Relaxed structures from a DFT study of these cases:
- the reaction MoO2Cl* + H2 → (MoO2Cl·H2)* (with its H-H bond parted) on hydroxylated monoclinic ZrO2(-111), with 4.5 bridging OH per nm², carrying the product of O-H* + MoO2Cl2 → O-MoO2Cl* + HCl
- the reaction MoO2Cl* + H2 → MoHO2* + HCl on hydroxylated monoclinic ZrO2(-111), with 4.5 bridging OH per nm², carrying the product of O-H* + MoO2Cl2 → O-MoO2Cl* + HCl
- H2 adsorbed on hydroxylated monoclinic ZrO2(-111), with 4.5 bridging OH per nm², carrying the product of O-H* + MoO2Cl2 → O-MoO2Cl* + HCl
- the reaction MoO2Cl* + H2 → MoHOCl(OH)* on hydroxylated monoclinic ZrO2(-111), with 4.5 bridging OH per nm², carrying the product of O-H* + MoO2Cl2 → O-MoO2Cl* + HCl

They can include metastable forms and reference structures, such as a clean host or a free molecule. Learned potentials proposed many of the starting structures, and made any amorphous part.

A slab (ClH13MoO80Zr36), relaxed in r2SCAN+rVV10 with the first 45 atoms held:
131
Lattice="11.9703 0 0 -4.9808 11.1149 0 0 0 32.5" pbc="T T F"
H 0.136 2.003 6.001
H 6.455 5.707 6.001
H 0.808 9.414 6
H 7.439 2.71 6.131
H 1.79 6.416 6.131
H -3.862 10.115 6.135
O -0.314 2.757 6.399
O 6.005 6.461 6.4
O 0.357 10.167 6.4
O 7.946 3.331 6.665
O 2.297 7.037 6.664
O -3.355 10.739 6.665
O 10.665 0.424 7.316
O 5.014 4.129 7.315
O -0.636 7.834 7.316
O 4.15 0.677 7.63
O 8.146 0.699 7.563
Zr 9.684 2.355 7.648
O -1.501 4.382 7.631
O 2.496 4.404 7.561
Zr 4.033 6.059 7.648
O -3.154 8.109 7.562
O 4.819 8.087 7.63
Zr -1.617 9.764 7.648
Zr 3.741 2.632 8.046
Zr -1.91 6.337 8.046
Zr 4.411 10.042 8.046
Zr 6.226 0.108 8.101
Zr 0.575 3.813 8.1
Zr 6.894 7.518 8.101
O 1.75 2.014 8.175
O 8.07 5.719 8.178
O 2.42 9.424 8.178
Zr 0.501 0.4 8.405
Zr 6.821 4.106 8.405
Zr 1.17 7.811 8.405
O 5.89 2.14 8.743
O 0.24 5.845 8.743
O 6.559 9.55 8.743
O -0.659 2.231 9.026
O 5.661 5.936 9.027
O 0.01 9.641 9.027
O 8.57 3.07 9.241
O 2.919 6.775 9.241
O -2.731 10.48 9.24
O 3.791 2.996 9.993
O -1.848 6.721 9.99
O 4.465 10.417 9.984
O 6.675 0.199 10.315
O 1.034 3.892 10.326
O 7.357 7.603 10.318
O 0.251 0.315 10.545
O 6.561 4.018 10.543
O 0.907 7.723 10.546
Zr 5.56 2.035 10.846
Zr 6.221 9.438 10.838
Zr -0.096 5.74 10.87
O 4.244 0.464 11.046
O -1.403 4.17 11.022
O 4.918 7.877 11.031
Zr -0.279 2.337 11.17
Zr 6.04 6.042 11.167
Zr 0.395 9.744 11.165
Zr 8.62 3.558 11.257
Zr 2.966 7.251 11.253
Zr -2.676 10.967 11.276
O 9.736 1.736 11.396
O 4.085 5.423 11.395
O -1.559 9.144 11.447
Zr 8.429 0.169 11.577
Zr 2.772 3.859 11.592
Zr -2.851 7.546 11.588
O 1.777 1.859 11.909
O 8.103 5.579 11.885
O 2.461 9.283 11.857
O 7.298 1.997 12.11
O 1.654 5.694 12.11
O -4.008 9.398 12.105
O 4.549 2.897 12.45
O 5.242 10.366 12.423
O -1.108 6.592 12.468
O -0.233 2.792 13.199
O 6.071 6.464 13.184
O 0.462 10.229 13.191
O 8.976 3.645 13.39
O 3.33 7.351 13.384
O -2.379 11.063 13.486
O 8.101 0.042 13.669
O 2.43 3.744 13.694
O -3.177 7.455 13.697
Zr 7.82 5.479 14.027
Zr 2.213 9.164 14.002
Zr 1.505 1.781 14.062
O 0.907 7.582 14.233
Zr -3.654 9.441 14.249
Zr 7.796 2.09 14.321
O 6.59 3.881 14.323
Zr 2.08 5.78 14.33
Zr 4.584 3.282 14.39
Zr 5.227 10.654 14.384
O 0.284 0.139 14.531
Zr -1.057 6.954 14.48
O 6.375 8.837 14.568
O 5.849 1.51 14.822
O 9.829 1.516 14.781
Zr -1.36 3.554 14.784
O 0.144 5.185 14.769
O 4.17 5.218 14.791
Zr 4.942 7.236 14.771
Zr -0.543 11.068 14.775
O -1.575 9.082 14.893
O 3.322 1.755 15.11
O -2.354 5.444 15.096
O 3.964 9.171 15.134
O 6.721 6.35 15.744
O 1.173 9.977 15.669
O 0.36 2.621 15.768
O 8.686 3.126 16.041
O 2.955 6.836 16.009
H 7.245 7.017 16.211
H 0.165 1.908 16.385
H 8.244 3.88 16.449
H 2.478 7.559 16.431
O -3.566 8.946 16.439
H 1.558 10.312 16.481
O -0.977 7.519 16.735
O -1.146 10.599 16.849
Mo -1.884 8.993 17.01
H 5.987 10.497 16.952
H 5.468 11.03 17.037
Cl -2.181 8.908 19.271

A slab (ClH13MoO80Zr36), relaxed in r2SCAN+rVV10 with the first 45 atoms held:
131
Lattice="11.9703 0 0 -4.9808 11.1149 0 0 0 32.5" pbc="T T F"
H 0.136 2.003 6.001
H 6.455 5.707 6.001
H 0.808 9.414 6
H 7.439 2.71 6.131
H 1.79 6.416 6.131
H -3.862 10.115 6.135
O -0.314 2.757 6.399
O 6.005 6.461 6.4
O 0.357 10.167 6.4
O 7.946 3.331 6.665
O 2.297 7.037 6.664
O -3.355 10.739 6.665
O 10.665 0.424 7.316
O 5.014 4.129 7.315
O -0.636 7.834 7.316
O 4.15 0.677 7.63
O 8.146 0.699 7.563
Zr 9.684 2.355 7.648
O -1.501 4.382 7.631
O 2.496 4.404 7.561
Zr 4.033 6.059 7.648
O -3.154 8.109 7.562
O 4.819 8.087 7.63
Zr -1.617 9.764 7.648
Zr 3.741 2.632 8.046
Zr -1.91 6.337 8.046
Zr 4.411 10.042 8.046
Zr 6.226 0.108 8.101
Zr 0.575 3.813 8.1
Zr 6.894 7.518 8.101
O 1.75 2.014 8.175
O 8.07 5.719 8.178
O 2.42 9.424 8.178
Zr 0.501 0.4 8.405
Zr 6.821 4.106 8.405
Zr 1.17 7.811 8.405
O 5.89 2.14 8.743
O 0.24 5.845 8.743
O 6.559 9.55 8.743
O -0.659 2.231 9.026
O 5.661 5.936 9.027
O 0.01 9.641 9.027
O 8.57 3.07 9.241
O 2.919 6.775 9.241
O -2.731 10.48 9.24
O 3.79 2.995 9.993
O -1.848 6.72 9.99
O 4.464 10.416 9.983
O 6.673 0.198 10.314
O 1.034 3.892 10.327
O 7.358 7.602 10.318
O 0.251 0.315 10.544
O 6.561 4.018 10.543
O 0.907 7.723 10.546
Zr 5.559 2.035 10.846
Zr 6.223 9.436 10.835
Zr -0.095 5.74 10.87
O 4.244 0.464 11.05
O -1.402 4.169 11.025
O 4.919 7.877 11.032
Zr -0.28 2.336 11.17
Zr 6.04 6.041 11.168
Zr 0.394 9.743 11.167
Zr 8.619 3.557 11.258
Zr 2.967 7.252 11.254
Zr -2.676 10.967 11.276
O 9.735 1.736 11.394
O 4.084 5.423 11.396
O -1.56 9.144 11.448
Zr 8.425 0.17 11.573
Zr 2.771 3.858 11.594
Zr -2.851 7.546 11.589
O 1.776 1.858 11.912
O 8.104 5.578 11.885
O 2.461 9.283 11.857
O 7.297 1.996 12.109
O 1.655 5.695 12.111
O -4.009 9.399 12.105
O 5.244 10.372 12.415
O 4.548 2.898 12.45
O -1.107 6.593 12.466
O -0.237 2.782 13.203
O 6.07 6.459 13.184
O 0.463 10.228 13.193
O 8.977 3.64 13.391
O 3.334 7.356 13.386
O -2.387 11.061 13.49
O 8.102 0.042 13.664
O 2.428 3.743 13.695
O -3.178 7.453 13.696
Zr 7.82 5.477 14.027
Zr 2.214 9.166 14.005
Zr 1.502 1.779 14.067
O 0.909 7.583 14.233
Zr 7.796 2.088 14.325
O 6.59 3.879 14.324
Zr 2.08 5.781 14.331
Zr -3.655 9.438 14.253
Zr 4.583 3.281 14.39
Zr 5.228 10.654 14.369
Zr -1.056 6.953 14.479
O 0.282 0.135 14.561
O 6.373 8.834 14.554
O 5.848 1.508 14.822
O 9.828 1.509 14.794
Zr -1.361 3.551 14.789
O 0.145 5.184 14.766
O 4.169 5.218 14.79
Zr 4.944 7.237 14.772
Zr -0.545 11.066 14.777
O -1.572 9.078 14.89
O 3.322 1.754 15.11
O -2.352 5.443 15.095
O 3.97 9.181 15.142
O 6.722 6.351 15.743
O 1.173 9.979 15.671
O 0.362 2.627 15.771
O 8.684 3.13 16.039
O 2.959 6.84 16.008
H 7.246 7.016 16.212
H 0.171 1.918 16.394
H 8.243 3.885 16.447
H 2.483 7.562 16.434
O -3.56 8.917 16.433
H 1.558 10.314 16.483
O -0.965 7.516 16.733
O -1.156 10.596 16.845
Mo -1.883 8.983 17.009
Cl -2.18 8.899 19.269
H -3.449 8.621 25.29
H -2.787 8.304 25.393

A slab (ClH11MoO80Zr36), relaxed in r2SCAN+rVV10 with the first 45 atoms held:
129
Lattice="11.9703 0 0 -4.9808 11.1149 0 0 0 32.5" pbc="T T F"
H 0.136 2.003 6.001
H 6.455 5.707 6.001
H 0.808 9.414 6
H 7.439 2.71 6.131
H 1.79 6.416 6.131
H -3.862 10.115 6.135
O -0.314 2.757 6.399
O 6.005 6.461 6.4
O 0.357 10.167 6.4
O 7.946 3.331 6.665
O 2.297 7.037 6.664
O -3.355 10.739 6.665
O 10.665 0.424 7.316
O 5.014 4.129 7.315
O -0.636 7.834 7.316
O 4.15 0.677 7.63
O 8.146 0.699 7.563
Zr 9.684 2.355 7.648
O -1.501 4.382 7.631
O 2.496 4.404 7.561
Zr 4.033 6.059 7.648
O -3.154 8.109 7.562
O 4.819 8.087 7.63
Zr -1.617 9.764 7.648
Zr 3.741 2.632 8.046
Zr -1.91 6.337 8.046
Zr 4.411 10.042 8.046
Zr 6.226 0.108 8.101
Zr 0.575 3.813 8.1
Zr 6.894 7.518 8.101
O 1.75 2.014 8.175
O 8.07 5.719 8.178
O 2.42 9.424 8.178
Zr 0.501 0.4 8.405
Zr 6.821 4.106 8.405
Zr 1.17 7.811 8.405
O 5.89 2.14 8.743
O 0.24 5.845 8.743
O 6.559 9.55 8.743
O -0.659 2.231 9.026
O 5.661 5.936 9.027
O 0.01 9.641 9.027
O 8.57 3.07 9.241
O 2.919 6.775 9.241
O -2.731 10.48 9.24
O 3.79 2.995 9.993
O -1.848 6.72 9.99
O 4.464 10.416 9.983
O 6.673 0.198 10.314
O 1.034 3.892 10.327
O 7.358 7.602 10.317
O 0.251 0.315 10.543
O 6.561 4.018 10.543
O 0.907 7.723 10.546
Zr 5.559 2.035 10.846
Zr 6.223 9.436 10.835
Zr -0.095 5.74 10.87
O 4.244 0.463 11.05
O -1.402 4.169 11.026
O 4.919 7.877 11.033
Zr -0.28 2.336 11.17
Zr 6.04 6.04 11.168
Zr 0.395 9.743 11.167
Zr 8.619 3.557 11.257
Zr 2.967 7.252 11.254
Zr -2.676 10.967 11.276
O 9.735 1.736 11.394
O 4.084 5.423 11.396
O -1.56 9.144 11.448
Zr 8.425 0.17 11.573
Zr 2.772 3.858 11.594
Zr -2.851 7.546 11.589
O 1.776 1.857 11.912
O 8.104 5.578 11.885
O 2.461 9.283 11.857
O 7.297 1.996 12.109
O 1.655 5.695 12.111
O -4.009 9.399 12.105
O 5.244 10.371 12.415
O 4.549 2.898 12.45
O -1.107 6.593 12.466
O -0.237 2.783 13.202
O 6.07 6.459 13.184
O 0.463 10.228 13.193
O 8.977 3.64 13.391
O 3.334 7.356 13.386
O -2.387 11.061 13.49
O 8.103 0.042 13.664
O 2.428 3.743 13.695
O -3.178 7.453 13.695
Zr 7.82 5.477 14.027
Zr 2.214 9.166 14.006
Zr 1.502 1.779 14.067
O 0.909 7.583 14.232
Zr 7.796 2.089 14.325
O 6.59 3.879 14.324
Zr 2.08 5.78 14.331
Zr -3.655 9.438 14.253
Zr 4.584 3.281 14.39
Zr 5.228 10.654 14.369
Zr -1.056 6.953 14.478
O 0.282 0.135 14.561
O 6.373 8.834 14.554
O 5.849 1.508 14.822
O 9.828 1.509 14.795
Zr -1.361 3.552 14.789
O 0.145 5.183 14.766
O 4.17 5.218 14.791
Zr 4.944 7.237 14.772
Zr -0.545 11.066 14.777
O -1.572 9.078 14.889
O 3.323 1.754 15.11
O -2.353 5.443 15.095
O 3.97 9.181 15.142
O 6.722 6.35 15.744
O 1.173 9.978 15.671
O 0.362 2.626 15.771
O 8.684 3.131 16.039
O 2.956 6.84 16.008
H 7.247 7.016 16.211
H 0.167 1.915 16.391
H 8.242 3.885 16.446
H 2.478 7.559 16.435
O -3.561 8.918 16.433
H 1.561 10.316 16.481
O -0.966 7.516 16.733
O -1.154 10.594 16.844
Mo -1.883 8.983 17.008
Cl -2.182 8.901 19.268

A slab (H12MoO80Zr36), relaxed in r2SCAN+rVV10 with the first 45 atoms held:
129
Lattice="11.9703 0 0 -4.9808 11.1149 0 0 0 32.5" pbc="T T F"
H 0.136 2.003 6.001
H 6.455 5.707 6.001
H 0.808 9.414 6
H 7.439 2.71 6.131
H 1.79 6.416 6.131
H -3.862 10.115 6.135
O -0.314 2.757 6.399
O 6.005 6.461 6.4
O 0.357 10.167 6.4
O 7.946 3.331 6.665
O 2.297 7.037 6.664
O -3.355 10.739 6.665
O 10.665 0.424 7.316
O 5.014 4.129 7.315
O -0.636 7.834 7.316
O 4.15 0.677 7.63
O 8.146 0.699 7.563
Zr 9.684 2.355 7.648
O -1.501 4.382 7.631
O 2.496 4.404 7.561
Zr 4.033 6.059 7.648
O -3.154 8.109 7.562
O 4.819 8.087 7.63
Zr -1.617 9.764 7.648
Zr 3.741 2.632 8.046
Zr -1.91 6.337 8.046
Zr 4.411 10.042 8.046
Zr 6.226 0.108 8.101
Zr 0.575 3.813 8.1
Zr 6.894 7.518 8.101
O 1.75 2.014 8.175
O 8.07 5.719 8.178
O 2.42 9.424 8.178
Zr 0.501 0.4 8.405
Zr 6.821 4.106 8.405
Zr 1.17 7.811 8.405
O 5.89 2.14 8.743
O 0.24 5.845 8.743
O 6.559 9.55 8.743
O -0.659 2.231 9.026
O 5.661 5.936 9.027
O 0.01 9.641 9.027
O 8.57 3.07 9.241
O 2.919 6.775 9.241
O -2.731 10.48 9.24
O 3.79 2.996 9.993
O -1.847 6.719 9.991
O 4.464 10.415 9.984
O 6.675 0.199 10.314
O 1.034 3.894 10.326
O 7.358 7.603 10.318
O 0.251 0.315 10.544
O 6.56 4.016 10.543
O 0.907 7.722 10.547
Zr 5.559 2.035 10.847
Zr 6.223 9.437 10.835
Zr -0.095 5.739 10.87
O 4.243 0.464 11.043
O -1.402 4.17 11.027
O 4.919 7.876 11.034
Zr -0.28 2.338 11.17
Zr 6.04 6.039 11.169
Zr 0.394 9.743 11.163
Zr 8.619 3.556 11.258
Zr 2.967 7.25 11.255
Zr -2.677 10.97 11.274
O 9.735 1.735 11.394
O 4.084 5.422 11.395
O -1.56 9.145 11.444
Zr 8.426 0.17 11.575
Zr 2.772 3.857 11.596
Zr -2.853 7.547 11.587
O 1.774 1.862 11.908
O 8.103 5.576 11.882
O 2.462 9.282 11.857
O 7.298 1.996 12.111
O 1.654 5.693 12.114
O -4.008 9.4 12.107
O 5.247 10.371 12.417
O 4.548 2.894 12.453
O -1.108 6.596 12.47
O -0.237 2.784 13.202
O 6.068 6.453 13.185
O 0.472 10.245 13.184
O 8.978 3.643 13.393
O 3.335 7.355 13.387
O -2.392 11.072 13.478
O 8.105 0.04 13.666
O 2.428 3.739 13.699
O -3.196 7.445 13.69
Zr 7.821 5.474 14.026
Zr 2.218 9.166 14.004
Zr 1.502 1.78 14.067
O 0.91 7.587 14.231
Zr -3.641 9.436 14.247
Zr 7.796 2.086 14.328
O 6.589 3.873 14.325
Zr 2.078 5.779 14.333
Zr 4.585 3.272 14.395
Zr 5.235 10.652 14.372
Zr -1.064 6.975 14.471
O 0.289 0.132 14.571
O 6.379 8.831 14.564
O 5.852 1.497 14.831
O 9.83 1.508 14.797
Zr -1.358 3.56 14.788
O 0.146 5.189 14.774
O 4.168 5.212 14.795
Zr 4.946 7.234 14.772
O -1.567 9.074 14.82
Zr -0.553 11.042 14.766
O 3.325 1.74 15.112
O -2.351 5.455 15.096
O 3.972 9.181 15.142
O 6.721 6.344 15.746
O 1.163 9.964 15.675
O 0.358 2.625 15.773
O 8.688 3.137 16.04
O 2.96 6.843 16.008
H 7.247 7.016 16.203
H 0.146 1.898 16.368
H 8.246 3.892 16.444
H 2.487 7.57 16.427
H 1.572 10.358 16.449
O -3.555 8.921 16.467
O -0.983 7.547 16.793
O -1.164 10.569 16.885
Mo -1.909 8.987 17.095
H -2.161 8.926 18.81

A slab (ClH13MoO80Zr36), relaxed in r2SCAN+rVV10 with the first 45 atoms held:
131
Lattice="11.9703 0 0 -4.9808 11.1149 0 0 0 27.5" pbc="T T F"
H 0.136 2.003 6.001
H 6.455 5.707 6.001
H 0.808 9.414 6
H 7.439 2.71 6.131
H 1.79 6.416 6.131
H -3.862 10.115 6.135
O -0.314 2.757 6.399
O 6.005 6.461 6.4
O 0.357 10.167 6.4
O 7.946 3.331 6.665
O 2.297 7.037 6.664
O -3.355 10.739 6.665
O 10.665 0.424 7.316
O 5.014 4.129 7.315
O -0.636 7.834 7.316
O 4.15 0.677 7.63
O 8.146 0.699 7.563
Zr 9.684 2.355 7.648
O -1.501 4.382 7.631
O 2.496 4.404 7.561
Zr 4.033 6.059 7.648
O -3.154 8.109 7.562
O 4.819 8.087 7.63
Zr -1.617 9.764 7.648
Zr 3.741 2.632 8.046
Zr -1.91 6.337 8.046
Zr 4.411 10.042 8.046
Zr 6.226 0.108 8.101
Zr 0.575 3.813 8.1
Zr 6.894 7.518 8.101
O 1.75 2.014 8.175
O 8.07 5.719 8.178
O 2.42 9.424 8.178
Zr 0.501 0.4 8.405
Zr 6.821 4.106 8.405
Zr 1.17 7.811 8.405
O 5.89 2.14 8.743
O 0.24 5.845 8.743
O 6.559 9.55 8.743
O -0.659 2.231 9.026
O 5.661 5.936 9.027
O 0.01 9.641 9.027
O 8.57 3.07 9.241
O 2.919 6.775 9.241
O -2.731 10.48 9.24
O 3.79 2.996 9.994
O -1.847 6.719 9.991
O 4.465 10.417 9.982
O 6.672 0.2 10.314
O 1.036 3.892 10.329
O 7.359 7.602 10.317
O 0.252 0.315 10.544
O 6.561 4.019 10.544
O 0.907 7.722 10.546
Zr 5.556 2.037 10.85
Zr 6.224 9.436 10.835
Zr -0.094 5.739 10.87
O 4.242 0.463 11.048
O -1.401 4.169 11.025
O 4.918 7.878 11.029
Zr -0.279 2.337 11.17
Zr 6.041 6.041 11.167
Zr 0.394 9.743 11.164
Zr 8.619 3.557 11.257
Zr 2.967 7.252 11.252
Zr -2.677 10.966 11.277
O 9.735 1.736 11.393
O 4.085 5.424 11.398
O -1.56 9.143 11.446
Zr 8.425 0.171 11.57
Zr 2.776 3.856 11.6
Zr -2.851 7.546 11.589
O 1.775 1.858 11.913
O 8.106 5.577 11.884
O 2.46 9.285 11.853
O 7.298 1.997 12.107
O 1.656 5.695 12.114
O -4.01 9.397 12.106
O 5.244 10.37 12.415
O 4.546 2.893 12.458
O -1.106 6.593 12.467
O -0.239 2.782 13.203
O 6.077 6.47 13.18
O 0.461 10.226 13.19
O 8.979 3.642 13.39
O 3.331 7.365 13.384
O -2.389 11.058 13.487
O 8.102 0.043 13.661
O 2.425 3.741 13.703
O -3.177 7.453 13.698
Zr 7.819 5.477 14.025
Zr 2.212 9.169 14.002
Zr 1.5 1.778 14.067
O 0.909 7.584 14.238
Zr 7.793 2.089 14.32
O 6.588 3.879 14.308
Zr 2.08 5.783 14.326
Zr -3.654 9.437 14.253
Zr 4.582 3.283 14.408
Zr 5.227 10.656 14.369
Zr -1.056 6.951 14.48
O 0.281 0.135 14.562
O 6.373 8.836 14.558
O 5.85 1.503 14.819
O 9.825 1.509 14.796
Zr -1.363 3.551 14.789
O 0.143 5.184 14.766
O 4.17 5.23 14.759
Zr 4.943 7.245 14.765
Zr -0.546 11.064 14.774
O -1.572 9.079 14.892
O 3.319 1.746 15.109
O -2.355 5.442 15.097
O 3.967 9.185 15.141
O 6.71 6.341 15.746
O 1.172 9.977 15.671
O 0.36 2.626 15.772
O 8.674 3.13 16.038
O 2.969 6.834 16.009
H 7.235 7.002 16.22
H 0.166 1.914 16.391
H 8.233 3.887 16.442
H 2.496 7.556 16.438
O -3.559 8.919 16.436
H 1.568 10.326 16.472
O -0.966 7.516 16.735
H 4.999 3.936 16.84
O -1.155 10.599 16.846
H 4.996 3.193 16.954
Mo -1.881 8.985 17.009
Cl -2.179 8.904 19.271

A slab (ClH13MoO80Zr36), relaxed in r2SCAN+rVV10 with the first 45 atoms held:
131
Lattice="11.9703 0 0 -4.9808 11.1149 0 0 0 27.5" pbc="T T F"
H 0.136 2.003 6.001
H 6.455 5.707 6.001
H 0.808 9.414 6
H 7.439 2.71 6.131
H 1.79 6.416 6.131
H -3.862 10.115 6.135
O -0.314 2.757 6.399
O 6.005 6.461 6.4
O 0.357 10.167 6.4
O 7.946 3.331 6.665
O 2.297 7.037 6.664
O -3.355 10.739 6.665
O 10.665 0.424 7.316
O 5.014 4.129 7.315
O -0.636 7.834 7.316
O 4.15 0.677 7.63
O 8.146 0.699 7.563
Zr 9.684 2.355 7.648
O -1.501 4.382 7.631
O 2.496 4.404 7.561
Zr 4.033 6.059 7.648
O -3.154 8.109 7.562
O 4.819 8.087 7.63
Zr -1.617 9.764 7.648
Zr 3.741 2.632 8.046
Zr -1.91 6.337 8.046
Zr 4.411 10.042 8.046
Zr 6.226 0.108 8.101
Zr 0.575 3.813 8.1
Zr 6.894 7.518 8.101
O 1.75 2.014 8.175
O 8.07 5.719 8.178
O 2.42 9.424 8.178
Zr 0.501 0.4 8.405
Zr 6.821 4.106 8.405
Zr 1.17 7.811 8.405
O 5.89 2.14 8.743
O 0.24 5.845 8.743
O 6.559 9.55 8.743
O -0.659 2.231 9.026
O 5.661 5.936 9.027
O 0.01 9.641 9.027
O 8.57 3.07 9.241
O 2.919 6.775 9.241
O -2.731 10.48 9.24
O 3.79 2.996 9.992
O -1.847 6.72 9.99
O 4.464 10.416 9.983
O 6.673 0.198 10.313
O 1.034 3.892 10.327
O 7.358 7.602 10.318
O 0.251 0.315 10.544
O 6.561 4.018 10.543
O 0.907 7.724 10.546
Zr 5.559 2.035 10.845
Zr 6.223 9.437 10.835
Zr -0.095 5.74 10.869
O 4.243 0.463 11.049
O -1.402 4.169 11.026
O 4.918 7.877 11.031
Zr -0.281 2.338 11.174
Zr 6.04 6.041 11.168
Zr 0.394 9.743 11.166
Zr 8.62 3.557 11.259
Zr 2.967 7.253 11.253
Zr -2.677 10.967 11.276
O 9.735 1.736 11.395
O 4.084 5.424 11.396
O -1.56 9.144 11.447
Zr 8.425 0.17 11.572
Zr 2.772 3.859 11.593
Zr -2.851 7.546 11.587
O 1.775 1.858 11.91
O 8.105 5.577 11.884
O 2.461 9.284 11.857
O 7.297 1.996 12.107
O 1.655 5.695 12.112
O -4.009 9.399 12.105
O 4.547 2.896 12.448
O 5.244 10.371 12.416
O -1.105 6.594 12.464
O -0.24 2.785 13.209
O 6.071 6.462 13.183
O 0.463 10.229 13.193
O 8.981 3.637 13.395
O 3.335 7.358 13.385
O -2.384 11.059 13.489
O 8.105 0.045 13.664
O 2.429 3.743 13.693
O -3.177 7.454 13.693
Zr 7.82 5.475 14.025
Zr 2.215 9.167 14.004
Zr 1.504 1.777 14.065
O 0.911 7.583 14.231
Zr 7.795 2.088 14.323
O 6.587 3.879 14.313
Zr 2.083 5.781 14.329
Zr -3.656 9.436 14.251
Zr 4.583 3.281 14.388
Zr 5.228 10.656 14.37
Zr -1.055 6.953 14.474
O 0.282 0.133 14.553
O 6.372 8.835 14.558
O 5.848 1.508 14.822
O 9.828 1.51 14.81
Zr -1.36 3.551 14.807
O 0.147 5.186 14.774
O 4.169 5.218 14.789
Zr 4.944 7.238 14.773
Zr -0.544 11.066 14.777
O -1.57 9.076 14.891
O 3.324 1.753 15.11
O -2.353 5.445 15.086
O 3.97 9.184 15.142
O 6.722 6.348 15.743
O 1.174 9.977 15.672
O 0.384 2.62 15.759
O 8.658 3.13 16.04
O 2.965 6.844 16.006
H 7.247 7.012 16.211
H 0.218 1.941 16.422
H 8.212 3.884 16.443
H 2.495 7.572 16.427
O -3.56 8.912 16.433
H 1.567 10.323 16.476
O -0.968 7.506 16.734
O -1.156 10.592 16.845
Mo -1.882 8.978 17.005
H -0.924 4.756 17.391
H -1.24 4.149 17.69
Cl -2.182 8.898 19.267

A slab (ClH13MoO80Zr36), relaxed in r2SCAN+rVV10 with the first 45 atoms held:
131
Lattice="11.9703 0 0 -4.9808 11.1149 0 0 0 27.5" pbc="T T F"
H 0.136 2.003 6.001
H 6.455 5.707 6.001
H 0.808 9.414 6
H 7.439 2.71 6.131
H 1.79 6.416 6.131
H -3.862 10.115 6.135
O -0.314 2.757 6.399
O 6.005 6.461 6.4
O 0.357 10.167 6.4
O 7.946 3.331 6.665
O 2.297 7.037 6.664
O -3.355 10.739 6.665
O 10.665 0.424 7.316
O 5.014 4.129 7.315
O -0.636 7.834 7.316
O 4.15 0.677 7.63
O 8.146 0.699 7.563
Zr 9.684 2.355 7.648
O -1.501 4.382 7.631
O 2.496 4.404 7.561
Zr 4.033 6.059 7.648
O -3.154 8.109 7.562
O 4.819 8.087 7.63
Zr -1.617 9.764 7.648
Zr 3.741 2.632 8.046
Zr -1.91 6.337 8.046
Zr 4.411 10.042 8.046
Zr 6.226 0.108 8.101
Zr 0.575 3.813 8.1
Zr 6.894 7.518 8.101
O 1.75 2.014 8.175
O 8.07 5.719 8.178
O 2.42 9.424 8.178
Zr 0.501 0.4 8.405
Zr 6.821 4.106 8.405
Zr 1.17 7.811 8.405
O 5.89 2.14 8.743
O 0.24 5.845 8.743
O 6.559 9.55 8.743
O -0.659 2.231 9.026
O 5.661 5.936 9.027
O 0.01 9.641 9.027
O 8.57 3.07 9.241
O 2.919 6.775 9.241
O -2.731 10.48 9.24
O 3.79 2.995 9.993
O -1.847 6.72 9.99
O 4.464 10.415 9.983
O 6.673 0.198 10.314
O 1.034 3.891 10.326
O 7.358 7.602 10.318
O 0.251 0.315 10.544
O 6.561 4.018 10.543
O 0.907 7.724 10.546
Zr 5.559 2.035 10.846
Zr 6.223 9.437 10.835
Zr -0.095 5.739 10.869
O -1.402 4.169 11.026
O 4.918 7.877 11.033
O 4.244 0.464 11.051
Zr -0.28 2.336 11.17
Zr 6.04 6.041 11.168
Zr 0.395 9.743 11.168
Zr 8.619 3.557 11.258
Zr 2.967 7.253 11.254
Zr -2.676 10.967 11.276
O 9.735 1.736 11.393
O 4.084 5.424 11.395
O -1.559 9.144 11.449
Zr 8.425 0.17 11.573
Zr 2.771 3.858 11.593
Zr -2.851 7.546 11.588
O 1.776 1.857 11.912
O 8.105 5.578 11.885
O 2.459 9.284 11.86
O 7.297 1.997 12.109
O 1.655 5.695 12.111
O -4.009 9.399 12.105
O 4.547 2.899 12.448
O 5.245 10.372 12.416
O -1.106 6.593 12.466
O -0.237 2.781 13.202
O 6.072 6.459 13.184
O 0.463 10.229 13.196
O 8.976 3.64 13.392
O 3.333 7.358 13.386
O -2.388 11.061 13.491
O 8.104 0.042 13.663
O 2.427 3.742 13.694
O -3.177 7.453 13.695
Zr 7.82 5.477 14.027
Zr 2.214 9.166 14.009
Zr 1.501 1.779 14.068
O 0.911 7.58 14.235
Zr 7.795 2.088 14.326
O 6.59 3.88 14.325
Zr 2.082 5.78 14.329
Zr -3.657 9.438 14.251
Zr 4.583 3.28 14.387
Zr 5.226 10.654 14.37
Zr -1.055 6.951 14.476
O 0.281 0.135 14.563
O 6.371 8.834 14.552
O 5.843 1.513 14.809
O 9.828 1.509 14.794
Zr -1.361 3.551 14.789
O 0.146 5.182 14.766
O 4.17 5.218 14.783
Zr 4.944 7.237 14.772
Zr -0.545 11.069 14.779
O -1.576 9.077 14.892
O 3.32 1.756 15.113
O -2.351 5.444 15.095
O 3.969 9.18 15.144
O 6.722 6.352 15.744
O 1.17 9.994 15.659
O 0.362 2.627 15.772
O 8.685 3.132 16.039
O 2.968 6.835 16.007
H 7.246 7.018 16.211
H 0.168 1.915 16.391
H 8.243 3.886 16.448
O -3.565 8.914 16.433
H 2.502 7.553 16.451
H 1.467 10.166 16.554
O -0.958 7.518 16.739
O -1.149 10.59 16.85
Mo -1.886 8.982 17.006
H 1.261 8.295 18.253
H 1.875 8.6 18.544
Cl -2.183 8.898 19.268
